Relaxed structures from a DFT study of Ti(CH3)2Cp2 adsorbed on Si-terminated C54-TiSi2(111) precovered with 17.6 Ti per nm²

They can include metastable forms and reference structures, such as a clean host or a free molecule. Learned potentials proposed many of the starting structures, and made any amorphous part.

A slab (Si64Ti64, net moment 6 μB), relaxed in rev-vdW-DF2 with the first 40 atoms held:
128
Lattice="13.9682 0 0 -5.9337 13.0041 0 0 0 30" pbc="T T F"
Si 10.981 0.555 6
Si 1.509 2.181 6
Si 6.006 3.806 6
Si 10.502 5.432 6
Si 1.03 7.057 6
Si 5.526 8.683 6
Si -3.946 10.308 6
Si 0.551 11.934 6
Si 8.08 1.548 6.934
Si -1.392 3.174 6.934
Si 3.104 4.799 6.934
Si 7.601 6.425 6.934
Si -1.871 8.05 6.934
Si 2.625 9.676 6.934
Si 7.122 11.301 6.934
Si -2.35 12.927 6.934
Ti 13.449 0.798 7.256
Ti 3.977 2.423 7.256
Ti 8.473 4.049 7.256
Ti -0.999 5.674 7.256
Ti 3.498 7.3 7.256
Ti 7.994 8.925 7.256
Ti -1.478 10.551 7.256
Ti 3.019 12.176 7.256
Ti 6.051 0.165 8.19
Ti 10.548 1.791 8.19
Ti 1.076 3.416 8.19
Ti 5.572 5.042 8.19
Ti 10.068 6.667 8.19
Ti 0.597 8.293 8.19
Ti 5.093 9.918 8.19
Ti -4.379 11.544 8.19
Si 1.948 1.04 8.512
Si 6.445 2.666 8.512
Si 10.941 4.291 8.512
Si 1.469 5.917 8.512
Si 5.965 7.542 8.512
Si -3.506 9.168 8.512
Si 0.99 10.793 8.512
Si 5.486 12.419 8.512
Si 8.507 0.409 9.432
Si 13.003 2.035 9.431
Si 3.531 3.66 9.432
Si 8.027 5.286 9.432
Si -1.444 6.911 9.432
Si 3.052 8.537 9.432
Si 7.548 10.162 9.432
Si -1.923 11.788 9.432
Si 4.345 1.246 9.719
Si 8.842 2.872 9.72
Si -0.63 4.497 9.719
Si 3.867 6.123 9.72
Si 8.363 7.748 9.72
Si -1.109 9.374 9.719
Si 3.387 10.999 9.72
Si 7.883 12.624 9.72
Si 10.889 0.68 10.729
Si 1.417 2.306 10.728
Si 5.913 3.931 10.729
Si 10.41 5.557 10.729
Si 0.938 7.182 10.727
Si 5.434 8.807 10.729
Si -4.037 10.433 10.729
Si 0.459 12.058 10.728
Ti 6.809 1.561 11.012
Ti 11.306 3.187 11.012
Ti 1.834 4.813 11.012
Ti 6.33 6.438 11.013
Ti -3.141 8.064 11.012
Ti 1.355 9.689 11.012
Ti 5.851 11.315 11.013
Ti -3.62 12.941 11.012
Ti 13.326 0.861 11.856
Ti 3.855 2.486 11.856
Ti 8.351 4.112 11.857
Ti -1.12 5.738 11.856
Ti 3.375 7.363 11.856
Ti 7.872 8.988 11.857
Ti -1.6 10.614 11.857
Ti 2.896 12.24 11.857
Si 4.845 0.081 12.352
Si 9.34 1.706 12.354
Si -0.131 3.332 12.351
Si 4.366 4.957 12.353
Si 8.861 6.582 12.352
Si -0.61 8.208 12.352
Si 3.886 9.833 12.353
Si 8.382 11.46 12.352
Si 1.701 1.391 13.29
Si 6.198 3.015 13.291
Si 10.697 4.641 13.29
Si 1.224 6.266 13.29
Si 5.72 7.89 13.291
Si -3.752 9.519 13.292
Si 0.744 11.144 13.292
Si 5.24 12.767 13.292
Ti 7.204 0.666 13.625
Ti 11.7 2.29 13.623
Ti 2.229 3.917 13.623
Ti 6.726 5.541 13.627
Ti -2.748 7.169 13.623
Ti 1.749 8.793 13.625
Ti 6.246 10.417 13.625
Ti -3.226 12.046 13.623
Ti 4.134 1.586 14.326
Ti 8.632 3.213 14.329
Ti -0.839 4.838 14.326
Ti 3.656 6.462 14.327
Ti 8.153 8.087 14.328
Ti -1.32 9.712 14.327
Ti 3.177 11.338 14.327
Ti 7.673 12.965 14.326
Ti 9.591 0.938 14.964
Ti 0.12 2.566 14.963
Ti 4.615 4.188 14.963
Ti 9.116 5.814 14.963
Ti -0.359 7.439 14.962
Ti 4.136 9.064 14.963
Ti 8.634 10.694 14.963
Ti -0.84 12.318 14.963
Ti 1.997 0.386 15.702
Ti 6.493 2.013 15.702
Ti 10.997 3.637 15.701
Ti 1.521 5.264 15.701
Ti 6.014 6.887 15.702
Ti -3.457 8.515 15.703
Ti 1.039 10.14 15.703
Ti 5.537 11.762 15.702
